Relaxed structures from a DFT study of interstitial H in amorphous InGaZnO4 of low density (4.75 g/cm³)

They can include metastable forms and reference structures, such as a clean host or a free molecule. Learned potentials proposed many of the starting structures, and made any amorphous part.

A periodic cell (Ga24HIn24O96Zn24, charge +1), relaxed in HSE06:
169
Lattice="13.8357 0 0 0 13.8357 0 0 0 13.8357" pbc="T T T"
O 8.604 8.576 0.14
O 5.326 11.454 0.184
O 6.969 5.213 0.273
O 13.275 10.256 0.27
In 2.89 7.337 0.371
Zn 1.373 10.595 0.547
O 11.8 7.895 0.594
O 3.008 9.529 0.596
O 10.25 11.252 0.685
O 0.877 7.467 0.761
Zn 8.702 4.598 0.901
Ga 8.669 10.276 0.984
O 9.802 6.114 1.262
In 11.54 9.793 1.343
O 8.8 2.812 1.574
Zn 5.787 5.572 1.665
Zn 8.056 13.41 1.667
O 13.311 5.389 1.811
O 4.16 6.724 1.838
Zn 8.549 7.532 1.92
O 7.599 11.421 1.916
Ga 5.782 11.808 1.919
Zn 11.595 6.238 2.003
O 6.098 13.602 2.155
O 9.591 9.265 2.457
O 1.24 10.89 2.526
Zn 0.672 6.712 2.591
O 7.076 6.684 2.707
O 4.749 4.391 3.021
O 4.593 11.238 3.148
Ga 8.474 2.282 3.241
O 12.079 10.422 3.245
O 8.8 0.422 3.257
Ga 3.863 5.938 3.486
Ga 13.821 10.009 3.524
Ga 2.808 11.027 3.466
O 6.672 2.316 3.575
Ga 5.967 0.628 3.732
O 0.178 8.193 3.766
O 11.236 6.741 3.854
O 2.142 6.28 4.056
O 4.413 1.362 4.329
O 3.084 9.417 4.33
In 10.289 10.114 4.272
Ga 5.092 3.173 4.362
Ga 6.617 6.993 4.428
O 6.48 8.792 4.653
Zn 4.896 9.863 4.72
O 2.362 12.34 4.731
O 9.198 3.112 4.777
Ga 8.603 13.319 4.818
Zn 9.707 6.937 4.859
Zn 12.684 7.187 4.918
O 8.844 11.505 4.905
O 4.94 6.416 4.954
Zn 3.258 0.146 5.242
O 6.805 13.603 5.212
O 8.077 6.086 5.263
In 1.776 8.242 5.351
O 0.368 10.233 5.363
O 9.286 8.768 5.536
O 1.692 1.33 5.56
O 3.606 3.775 5.588
O 12.493 2.222 5.67
Ga 8.081 4.29 5.683
O 13.35 13.114 5.659
O 9.983 0.189 5.831
Zn 10.494 2.102 5.843
O 6.311 3.85 5.764
Zn 1.905 5.347 5.754
In 7.57 10.058 5.806
Ga 0.979 11.926 5.823
Ga 13.82 1.032 6.059
O 0.382 6.762 6.13
O 5.771 11.001 6.112
O 11.239 10.719 6.168
In 11.407 12.702 6.36
Ga 2.469 2.672 6.523
Zn 13.034 3.852 6.514
O 11.729 8.041 6.55
Ga 5.874 12.742 6.626
In 4.987 5.133 6.744
Zn 12.818 9.719 6.685
O 1.092 3.939 6.918
O 4.276 13.541 6.912
O 11.738 5.13 6.995
O 2.639 8.811 7.184
O 3.061 5.798 7.35
O 8.671 4.302 7.477
In 10.034 8.926 7.539
O 1.169 11.741 7.614
O 10.621 2.513 7.825
In 12.895 6.834 7.798
O 5.717 6.892 7.798
O 7.964 9.648 7.875
O 13.813 1.078 7.961
O 3.007 1.937 8.097
Ga 10.487 4.33 8.106
O 6.998 12.785 8.103
Zn 11.983 1.414 8.278
In 3.781 7.566 8.322
O 13.608 9.064 8.337
O 11.741 13.287 8.347
Zn 1.595 9.937 8.36
O 5.31 3.843 8.497
O 9.205 7.329 8.672
In 7.305 3.545 8.809
In 1.749 5.051 8.85
In 3.543 13.721 8.828
In 7.134 7.904 8.89
In 0.179 13.043 8.879
Zn 7.804 11.163 9.028
O 10.9 10.128 9.053
O 13.653 5.517 9.2
Ga 3.982 2.876 9.327
O 3.804 11.603 9.267
H 10.864 7.557 9.439
Ga 7.654 13.721 9.53
O 11.828 7.585 9.578
O 7.411 1.684 9.686
O 10.72 4.901 9.809
O 2.486 6.801 9.809
Ga 12.538 9.503 9.797
In 10.997 12.058 9.848
O 4.96 8.54 9.866
O 8.998 12.529 9.901
O 1.87 13.374 10.024
Ga 4.873 10.398 10.078
O 13.131 11.555 10.058
O 4.556 1.352 10.195
O 2.818 3.955 10.23
O 1.784 9.65 10.31
O 7.641 4.776 10.389
In 9.136 6.186 10.465
O 6.631 10.672 10.467
In 12.453 5.958 10.869
O 7.544 7.63 10.929
Ga 1.766 7.946 11.047
In 2.332 11.58 11.008
Ga 6.118 1.437 11.15
O 6.641 13.519 11.152
Ga 5.017 7.583 11.572
O 12.494 9.464 11.606
Zn 3.231 5.102 11.733
O 5.068 5.761 11.686
O 0.248 7.148 11.826
O 4.222 10.949 11.78
O 11.337 12.51 11.87
O 10.522 6.405 11.975
In 6.766 4.565 12.239
O 3.243 7.911 12.2
In 6.358 11.835 12.247
Zn 7.606 8.979 12.33
In 13.069 11.35 12.271
O 6.543 2.502 12.505
O 12.653 4.668 12.502
Zn 10.792 4.407 12.64
O 1.221 11.708 12.72
O 5.693 8.772 12.819
O 9.109 3.751 12.864
O 8.133 10.962 12.867
In 9.64 12.451 12.949
Zn 13.274 8.395 13.191
O 2.299 5.367 13.338
Ga 4.378 9.967 13.378
Zn 8.367 2.076 13.588
Zn 10.146 7.373 13.555
O 8.575 0.147 13.736
In 0.288 5.531 13.718

A periodic cell (Ga24HIn24O96Zn24, charge +1), relaxed in r2SCAN:
169
Lattice="13.8357 0 0 0 13.8357 0 0 0 13.8357" pbc="T T T"
O 8.566 8.59 0.163
O 5.304 11.473 0.23
O 6.965 5.302 0.274
O 13.267 10.28 0.268
In 2.845 7.363 0.388
O 11.767 7.908 0.625
O 3.007 9.545 0.639
Zn 1.363 10.589 0.561
O 10.204 11.291 0.695
O 0.821 7.517 0.76
Zn 8.682 4.642 0.909
Ga 8.637 10.299 0.999
O 9.767 6.153 1.333
In 11.514 9.835 1.338
O 8.766 2.838 1.523
Zn 5.759 5.604 1.66
Zn 8.047 13.428 1.658
O 13.259 5.421 1.808
O 4.132 6.741 1.843
Zn 8.489 7.576 1.94
O 7.598 11.442 1.976
Ga 5.78 11.826 1.961
Zn 11.546 6.216 2.079
O 6.096 13.629 2.164
O 9.581 9.268 2.496
O 1.243 10.91 2.54
Zn 0.626 6.733 2.588
O 7.016 6.734 2.722
O 4.725 4.413 3.014
O 8.808 0.455 3.236
Ga 8.447 2.307 3.192
O 12.064 10.487 3.24
O 4.605 11.279 3.215
Ga 3.801 5.945 3.481
Ga 13.798 10.063 3.538
Ga 2.814 11.032 3.484
O 6.656 2.347 3.57
Ga 5.96 0.649 3.745
O 0.121 8.232 3.744
O 2.071 6.284 4.037
O 11.209 6.492 4.04
O 4.396 1.374 4.332
O 3.111 9.408 4.327
In 10.284 10.169 4.302
Ga 5.051 3.188 4.357
Ga 6.548 7.023 4.45
O 9.21 3.17 4.697
O 6.479 8.82 4.726
Zn 9.585 7.017 4.779
Zn 4.901 9.902 4.784
O 2.385 12.335 4.772
Ga 8.614 13.396 4.829
Zn 12.658 7.317 4.911
O 4.861 6.454 4.95
O 8.867 11.584 4.978
O 6.819 13.661 5.234
Zn 3.286 0.138 5.274
O 8.011 6.083 5.26
O 12.583 2.286 5.386
In 1.758 8.291 5.362
O 0.369 10.245 5.386
O 1.709 1.297 5.575
Zn 10.643 2.191 5.586
O 3.552 3.79 5.573
Ga 8.027 4.27 5.629
O 9.296 8.787 5.559
O 13.329 13.117 5.591
Zn 1.786 5.367 5.746
O 10.002 0.334 5.814
O 6.257 3.858 5.759
Ga 0.967 11.953 5.838
Ga 13.793 1.044 5.945
H 11.337 5.511 5.933
In 7.6 10.089 5.881
O 0.369 6.829 6.139
O 11.265 10.773 6.142
O 5.787 11.036 6.161
In 11.369 12.749 6.311
Ga 2.424 2.683 6.521
O 11.757 8.104 6.541
Zn 12.949 3.661 6.745
In 4.909 5.156 6.727
Ga 5.929 12.78 6.664
O 11.643 5.266 6.829
Zn 12.794 9.819 6.754
O 1.021 3.933 6.92
O 4.337 13.607 6.933
O 2.566 8.902 7.214
O 2.972 5.823 7.332
O 8.667 4.119 7.411
O 11.153 2.841 7.569
In 10.018 8.735 7.643
O 1.135 11.808 7.637
O 5.599 6.925 7.756
O 13.694 1.122 7.855
In 12.992 7.019 7.866
O 7.988 9.644 7.941
O 2.964 1.986 8.117
Ga 10.379 4.437 8.071
O 7.09 12.791 8.12
Zn 11.805 1.309 8.272
In 3.684 7.605 8.323
O 11.591 13.296 8.333
O 8.962 7.076 8.355
O 13.554 9.136 8.415
Zn 1.535 10.025 8.414
O 5.272 3.908 8.507
In 1.687 5.04 8.843
In 3.583 13.772 8.841
In 7.266 3.624 8.856
In 7.035 7.887 8.857
In 0.215 13.188 8.898
O 13.535 5.407 9.078
O 10.832 10.125 9.064
Zn 7.876 11.147 9.106
Ga 3.951 2.932 9.339
O 3.789 11.639 9.27
O 11.687 7.516 9.509
Ga 7.672 13.731 9.58
O 7.457 1.722 9.697
O 10.678 4.871 9.774
O 2.347 6.848 9.781
O 4.926 8.56 9.871
Ga 12.309 9.254 9.854
In 11.033 12.039 9.896
Ga 4.86 10.432 10.083
O 13.175 11.79 10.127
O 9.003 12.536 10.055
O 1.916 13.482 10.053
O 4.572 1.42 10.191
O 2.791 4.005 10.256
O 7.684 4.966 10.326
In 9.272 6.405 10.325
O 1.792 9.709 10.332
O 6.61 10.729 10.487
In 12.407 5.995 10.804
O 7.72 7.817 10.841
In 2.322 11.652 11.021
Ga 6.133 1.509 11.145
Ga 1.702 8.006 11.052
O 6.603 13.573 11.162
Ga 4.93 7.628 11.585
O 12.414 9.529 11.628
O 5.065 5.811 11.661
Zn 3.224 5.143 11.754
O 0.18 7.201 11.81
O 4.214 10.983 11.799
O 11.325 12.552 11.92
O 10.498 6.438 11.992
In 6.87 4.679 12.203
O 3.177 7.947 12.203
Zn 7.596 9.036 12.316
In 13.087 11.414 12.266
In 6.312 11.889 12.272
O 6.552 2.6 12.482
O 12.606 4.695 12.45
Zn 10.735 4.469 12.596
O 9.052 3.814 12.847
O 5.675 8.788 12.815
O 1.248 11.731 12.765
O 8.072 10.974 12.909
In 9.58 12.471 12.911
Zn 13.218 8.431 13.199
O 2.251 5.41 13.33
Ga 4.365 9.993 13.401
Zn 8.305 2.111 13.557
Zn 10.112 7.386 13.582
O 8.494 0.174 13.714
In 0.216 5.589 13.688

A periodic cell (Ga24HIn24O96Zn24, charge +1), relaxed in HSE06:
169
Lattice="13.8357 0 0 0 13.8357 0 0 0 13.8357" pbc="T T T"
O 8.568 8.592 0.155
O 13.264 10.299 0.245
O 5.31 11.469 0.212
O 6.963 5.282 0.275
In 2.825 7.347 0.374
O 11.766 7.934 0.612
O 2.978 9.53 0.574
Zn 1.357 10.63 0.552
O 10.202 11.282 0.704
O 0.817 7.476 0.762
Zn 8.686 4.633 0.903
Ga 8.641 10.289 1.005
O 9.77 6.15 1.339
In 11.523 9.843 1.325
O 8.786 2.838 1.542
Zn 5.747 5.607 1.655
Zn 8.044 13.419 1.663
O 13.246 5.408 1.819
O 4.102 6.728 1.83
Zn 8.474 7.57 1.918
Ga 5.772 11.827 1.946
O 7.584 11.434 1.953
Zn 11.525 6.167 2.13
O 6.09 13.621 2.17
O 9.573 9.274 2.497
O 1.242 10.903 2.543
Zn 0.625 6.724 2.596
O 6.996 6.751 2.716
O 4.709 4.407 3.011
O 8.794 0.453 3.241
Ga 8.449 2.305 3.201
O 12.061 10.46 3.227
O 4.59 11.253 3.178
Ga 3.797 5.941 3.478
Ga 13.796 10.058 3.538
Ga 2.805 11.04 3.494
O 6.657 2.351 3.566
Ga 5.966 0.658 3.742
O 0.119 8.229 3.756
O 2.075 6.286 4.049
O 11.213 6.458 4.091
O 4.402 1.375 4.326
O 3.101 9.426 4.346
In 10.276 10.186 4.287
Ga 5.045 3.19 4.353
Ga 6.548 7.013 4.448
O 9.202 3.163 4.709
Zn 9.595 7.026 4.824
O 6.479 8.804 4.753
Zn 4.911 9.905 4.762
O 2.374 12.348 4.767
Ga 8.611 13.388 4.827
O 4.867 6.436 4.945
Zn 12.66 7.32 4.934
O 8.846 11.574 4.956
O 8.014 6.073 5.246
O 6.821 13.67 5.233
Zn 3.281 0.153 5.277
O 12.588 2.285 5.394
In 1.753 8.305 5.365
O 0.363 10.254 5.379
O 1.711 1.313 5.592
Zn 10.642 2.179 5.591
O 3.559 3.787 5.583
Ga 8.025 4.267 5.638
O 9.314 8.807 5.567
O 13.334 13.129 5.597
O 6.255 3.866 5.75
O 10.01 0.315 5.792
Zn 1.798 5.376 5.763
Ga 0.963 11.957 5.836
H 11.346 5.501 5.928
In 7.601 10.084 5.875
Ga 13.798 1.05 5.951
O 11.277 10.803 6.1
O 5.804 11.051 6.134
O 0.382 6.849 6.159
In 11.383 12.765 6.321
Ga 2.426 2.696 6.537
O 11.754 8.108 6.568
Zn 12.95 3.674 6.732
In 4.918 5.15 6.73
Ga 5.928 12.787 6.657
O 11.642 5.261 6.825
Zn 12.78 9.831 6.752
O 1.025 3.94 6.935
O 4.333 13.598 6.94
O 2.573 8.898 7.209
O 2.993 5.806 7.346
O 8.662 4.126 7.426
O 11.148 2.833 7.573
O 1.12 11.806 7.632
In 10.014 8.741 7.652
O 5.602 6.921 7.769
O 13.695 1.107 7.864
In 13.008 7.041 7.881
O 7.977 9.64 7.931
O 2.983 1.992 8.121
Ga 10.386 4.43 8.068
O 7.068 12.805 8.124
Zn 11.823 1.322 8.308
In 3.689 7.603 8.306
O 11.543 13.315 8.325
O 8.967 7.094 8.371
O 13.551 9.152 8.414
Zn 1.542 10.021 8.417
O 5.298 3.899 8.506
In 7.041 7.887 8.849
In 3.608 13.778 8.849
In 7.28 3.62 8.877
In 1.691 5.059 8.854
In 0.248 13.195 8.901
O 10.843 10.139 9.042
O 13.546 5.429 9.083
Zn 7.85 11.154 9.092
Ga 3.964 2.942 9.338
O 3.803 11.652 9.288
O 11.707 7.522 9.518
Ga 7.675 13.732 9.577
O 7.459 1.72 9.704
O 2.298 6.902 9.715
O 10.679 4.88 9.767
Ga 12.304 9.262 9.844
O 4.91 8.551 9.874
In 11.028 12.054 9.886
O 9.002 12.534 10.016
O 1.941 13.483 10.046
Ga 4.848 10.419 10.091
O 13.158 11.855 10.126
O 4.581 1.428 10.192
O 2.81 4.029 10.247
In 9.262 6.393 10.328
O 1.794 9.734 10.348
O 7.696 4.941 10.355
O 6.596 10.723 10.481
In 12.417 6.008 10.804
O 7.719 7.812 10.823
Ga 1.695 8.016 11.034
In 2.335 11.668 11.032
Ga 6.138 1.497 11.152
O 6.612 13.566 11.167
Ga 4.917 7.604 11.577
O 12.424 9.566 11.605
O 5.069 5.788 11.68
Zn 3.237 5.093 11.809
O 0.176 7.223 11.801
O 4.211 10.979 11.801
O 11.305 12.539 11.915
O 10.493 6.428 11.982
In 6.865 4.654 12.216
O 3.16 7.867 12.184
In 13.087 11.437 12.249
Zn 7.586 9.021 12.315
In 6.321 11.877 12.258
O 12.622 4.705 12.437
O 6.553 2.588 12.485
Zn 10.746 4.455 12.559
O 5.656 8.775 12.799
O 1.236 11.774 12.751
O 9.07 3.795 12.856
O 8.079 10.98 12.897
In 9.59 12.461 12.934
Zn 13.209 8.444 13.181
O 2.228 5.37 13.357
Ga 4.37 9.992 13.397
Zn 8.336 2.1 13.573
Zn 10.127 7.373 13.588
O 8.528 0.166 13.728
In 0.206 5.564 13.711

A periodic cell (Ga24HIn24O96Zn24, charge +1), relaxed in r2SCAN:
169
Lattice="13.8357 0 0 0 13.8357 0 0 0 13.8357" pbc="T T T"
O 8.615 8.619 0.088
O 6.983 5.282 0.243
O 5.293 11.493 0.189
O 13.277 10.295 0.278
In 2.91 7.412 0.414
O 11.806 7.915 0.61
O 3.025 9.592 0.626
Zn 1.386 10.661 0.558
O 10.213 11.323 0.691
Zn 8.701 4.642 0.901
O 0.901 7.473 0.886
Ga 8.635 10.32 0.959
O 9.805 6.157 1.23
In 11.497 9.847 1.326
O 8.755 2.838 1.506
Zn 5.769 5.591 1.626
Zn 7.979 13.431 1.589
O 13.3 5.384 1.88
O 4.175 6.772 1.871
Zn 8.523 7.57 1.878
O 7.567 11.446 1.924
Ga 5.741 11.809 1.933
Zn 11.594 6.291 1.991
O 6.035 13.617 2.125
O 9.566 9.276 2.422
O 1.213 10.87 2.543
Zn 0.653 6.693 2.695
O 7.049 6.721 2.659
O 4.703 4.407 2.984
O 8.747 0.421 3.175
Ga 8.409 2.273 3.159
O 12.056 10.448 3.242
O 4.569 11.245 3.185
O 6.614 2.329 3.526
Ga 3.825 5.951 3.491
Ga 2.783 11.01 3.488
Ga 13.783 9.997 3.55
Ga 5.919 0.633 3.713
O 11.198 6.767 3.842
O 0.119 8.181 3.827
O 2.103 6.28 4.09
O 4.357 1.371 4.307
Ga 5.017 3.179 4.326
In 10.271 10.064 4.271
Ga 6.57 7.018 4.385
O 3.052 9.399 4.362
O 6.441 8.812 4.637
O 9.153 3.112 4.68
Ga 8.572 13.293 4.729
Zn 9.628 6.909 4.793
Zn 4.854 9.867 4.764
O 2.348 12.331 4.759
O 4.9 6.436 4.946
O 8.83 11.489 4.882
Zn 12.624 7.139 4.97
O 8.006 6.051 5.184
O 6.782 13.596 5.169
Zn 3.242 0.142 5.252
In 1.711 8.248 5.404
O 0.331 10.222 5.4
O 9.232 8.726 5.507
O 1.677 1.329 5.572
O 12.476 2.223 5.566
O 3.521 3.811 5.567
Ga 7.97 4.246 5.564
O 13.33 13.103 5.622
O 9.988 0.166 5.693
Zn 10.474 2.057 5.661
O 6.207 3.828 5.723
Zn 1.845 5.362 5.797
In 7.55 10.062 5.813
Ga 0.954 11.918 5.845
Ga 13.787 1.023 6.012
O 5.738 11.005 6.139
O 0.311 6.727 6.198
O 11.212 10.668 6.167
In 11.37 12.659 6.303
Ga 2.421 2.691 6.536
Zn 13.015 3.823 6.455
O 11.69 8.012 6.554
Ga 5.879 12.758 6.623
In 4.921 5.151 6.733
Zn 12.777 9.686 6.725
O 11.706 5.09 6.942
O 4.297 13.605 6.897
O 1.028 3.942 6.965
O 2.528 8.831 7.245
O 8.56 4.267 7.348
O 2.98 5.802 7.401
In 9.975 8.818 7.547
O 10.501 2.425 7.644
O 1.122 11.751 7.64
Ga 10.338 4.238 7.827
O 5.614 6.92 7.753
O 13.752 1.131 7.919
In 12.776 6.803 7.884
O 7.945 9.666 7.884
Zn 11.897 1.393 8.148
O 2.998 2.004 8.114
O 7.032 12.802 8.082
O 8.99 7.123 8.299
O 11.702 13.28 8.283
In 3.711 7.589 8.356
O 13.493 9.017 8.415
Zn 1.442 9.952 8.398
O 5.298 3.939 8.535
In 7.065 7.887 8.833
In 3.576 13.803 8.825
In 7.302 3.661 8.86
In 1.642 5.069 8.907
In 0.162 13.114 8.886
Zn 7.858 11.177 9.043
O 10.763 10.116 9.064
Ga 3.966 2.96 9.348
O 3.852 11.703 9.262
O 13.52 5.495 9.37
Ga 7.659 13.764 9.51
O 7.428 1.745 9.649
O 10.694 4.646 9.619
H 11.668 4.695 9.571
O 11.589 7.465 9.59
Ga 12.257 9.27 9.813
In 11.011 12.062 9.83
O 2.46 6.81 9.9
O 4.975 8.589 9.853
O 9.003 12.576 9.938
O 1.879 13.468 10.01
Ga 4.904 10.466 10.05
O 13.137 11.635 10.068
O 4.559 1.437 10.205
In 9.428 6.494 10.223
O 2.793 4.013 10.268
O 7.867 4.997 10.297
O 1.865 9.729 10.288
O 6.654 10.74 10.478
O 7.796 7.833 10.804
In 2.36 11.675 10.986
Ga 6.146 1.528 11.119
In 12.608 6.415 11.116
Ga 1.864 8.084 11.084
O 6.623 13.593 11.125
O 5.163 5.851 11.598
Ga 5.061 7.667 11.578
O 12.416 9.381 11.613
Zn 3.295 5.234 11.687
O 4.236 10.992 11.763
O 11.339 12.495 11.868
O 10.557 6.431 11.952
O 0.42 7.342 11.992
In 6.983 4.725 12.149
O 3.322 8.035 12.244
Zn 7.672 9.11 12.23
In 13.077 11.296 12.201
In 6.333 11.92 12.253
O 6.626 2.645 12.417
O 12.694 4.859 12.545
Zn 10.83 4.525 12.661
O 1.232 11.688 12.705
O 9.152 3.829 12.844
O 5.771 8.847 12.801
O 8.107 11.022 12.878
In 9.623 12.508 12.91
O 2.375 5.455 13.329
Zn 13.402 8.44 13.403
Ga 4.383 9.991 13.352
Zn 8.342 2.138 13.519
Zn 10.141 7.43 13.526
O 8.497 0.196 13.671
In 0.377 5.509 13.833

A periodic cell (Ga24HIn24O96Zn24, charge +1), relaxed in HSE06:
169
Lattice="13.8357 0 0 0 13.8357 0 0 0 13.8357" pbc="T T T"
In 0.359 5.461 0.036
O 8.619 8.617 0.081
O 6.981 5.263 0.241
O 5.303 11.491 0.175
O 13.274 10.302 0.262
In 2.882 7.393 0.396
O 11.801 7.927 0.617
O 2.992 9.57 0.559
Zn 1.378 10.697 0.555
O 10.212 11.309 0.693
Zn 8.705 4.63 0.893
O 0.884 7.432 0.868
Ga 8.639 10.309 0.961
O 9.804 6.152 1.227
In 11.505 9.853 1.32
O 8.772 2.834 1.519
Zn 5.761 5.598 1.62
Zn 7.983 13.42 1.601
O 13.292 5.372 1.904
O 4.143 6.758 1.851
Zn 8.514 7.563 1.858
O 7.557 11.434 1.905
Ga 5.738 11.811 1.923
Zn 11.579 6.283 2.021
O 6.036 13.609 2.137
O 9.565 9.28 2.424
O 1.214 10.873 2.548
Zn 0.656 6.697 2.698
O 7.027 6.745 2.653
O 4.69 4.405 2.981
O 4.554 11.224 3.149
O 8.74 0.422 3.185
Ga 8.411 2.274 3.164
O 12.052 10.431 3.232
O 6.617 2.335 3.523
Ga 3.823 5.95 3.485
Ga 2.775 11.024 3.503
Ga 13.78 10.007 3.555
Ga 5.928 0.643 3.714
O 0.124 8.192 3.832
O 11.203 6.739 3.874
O 2.109 6.291 4.094
O 4.365 1.373 4.302
Ga 5.012 3.182 4.322
In 10.261 10.086 4.261
Ga 6.571 7.013 4.384
O 3.046 9.421 4.38
O 9.149 3.111 4.683
O 6.442 8.8 4.673
Zn 4.866 9.877 4.745
Ga 8.575 13.296 4.739
Zn 9.637 6.924 4.828
O 2.34 12.344 4.763
O 4.906 6.422 4.937
O 8.813 11.489 4.872
Zn 12.627 7.163 4.986
O 8.011 6.043 5.167
O 6.789 13.614 5.176
Zn 3.237 0.161 5.259
In 1.706 8.269 5.405
O 0.322 10.236 5.399
O 12.496 2.241 5.538
O 9.249 8.748 5.516
O 1.677 1.343 5.596
Zn 10.497 2.054 5.637
O 3.529 3.809 5.573
Ga 7.971 4.244 5.569
O 13.332 13.119 5.621
O 10.005 0.158 5.679
O 6.208 3.839 5.712
Zn 1.859 5.377 5.805
In 7.552 10.062 5.815
Ga 0.947 11.928 5.847
Ga 13.784 1.037 6.014
O 11.221 10.691 6.135
O 5.758 11.028 6.115
O 0.324 6.753 6.212
In 11.385 12.668 6.3
Zn 13.02 3.834 6.445
Ga 2.422 2.708 6.548
O 11.69 8.02 6.582
Ga 5.882 12.771 6.622
In 4.933 5.149 6.732
Zn 12.766 9.703 6.742
O 4.296 13.604 6.908
O 1.035 3.957 6.97
O 11.715 5.101 6.952
O 2.533 8.844 7.235
O 8.56 4.265 7.356
O 3.008 5.791 7.402
O 10.526 2.441 7.615
In 9.97 8.819 7.554
O 1.096 11.757 7.64
Ga 10.344 4.242 7.816
O 5.619 6.923 7.764
O 13.722 1.127 7.918
In 12.789 6.808 7.891
O 7.94 9.658 7.879
O 3.014 2.018 8.119
O 7.021 12.816 8.088
Zn 11.859 1.362 8.185
O 9.003 7.134 8.324
In 3.713 7.597 8.326
O 11.672 13.266 8.277
O 13.49 9.029 8.428
Zn 1.446 9.955 8.409
O 5.328 3.93 8.529
In 7.073 7.884 8.831
In 3.595 13.812 8.833
In 7.319 3.657 8.875
In 1.658 5.087 8.908
In 0.185 13.14 8.89
O 10.784 10.111 9.049
Zn 7.832 11.18 9.036
Ga 3.984 2.971 9.344
O 3.858 11.719 9.286
O 13.528 5.473 9.354
Ga 7.674 13.763 9.51
O 10.697 4.636 9.61
H 11.666 4.698 9.55
O 11.62 7.442 9.609
O 7.44 1.742 9.653
O 2.388 6.88 9.802
Ga 12.248 9.241 9.821
In 11.019 12.053 9.832
O 4.952 8.579 9.858
O 9.013 12.568 9.899
O 1.901 13.481 10.002
Ga 4.879 10.454 10.064
O 13.142 11.724 10.089
O 4.574 1.447 10.202
In 9.423 6.48 10.237
O 2.823 4.043 10.26
O 7.874 4.978 10.323
O 1.862 9.762 10.31
O 6.63 10.737 10.472
O 7.804 7.831 10.789
In 2.359 11.701 11.001
Ga 6.157 1.516 11.119
In 12.633 6.359 11.104
Ga 1.842 8.092 11.055
O 6.642 13.587 11.131
O 5.16 5.823 11.621
Ga 5.023 7.639 11.568
O 12.406 9.439 11.604
Zn 3.315 5.152 11.771
O 4.223 10.991 11.771
O 10.575 6.408 11.943
O 11.317 12.492 11.87
O 0.392 7.366 11.958
In 6.976 4.697 12.16
O 3.284 7.934 12.219
Zn 7.649 9.088 12.239
In 13.077 11.329 12.198
In 6.338 11.909 12.238
O 6.624 2.632 12.418
O 12.714 4.831 12.548
Zn 10.842 4.494 12.64
O 1.22 11.74 12.706
O 9.166 3.804 12.848
O 5.736 8.826 12.783
O 8.106 11.023 12.868
In 9.626 12.494 12.928
O 2.342 5.398 13.367
Zn 13.385 8.442 13.386
Ga 4.387 9.997 13.355
Zn 8.366 2.122 13.533
Zn 10.156 7.413 13.526
O 8.525 0.183 13.687
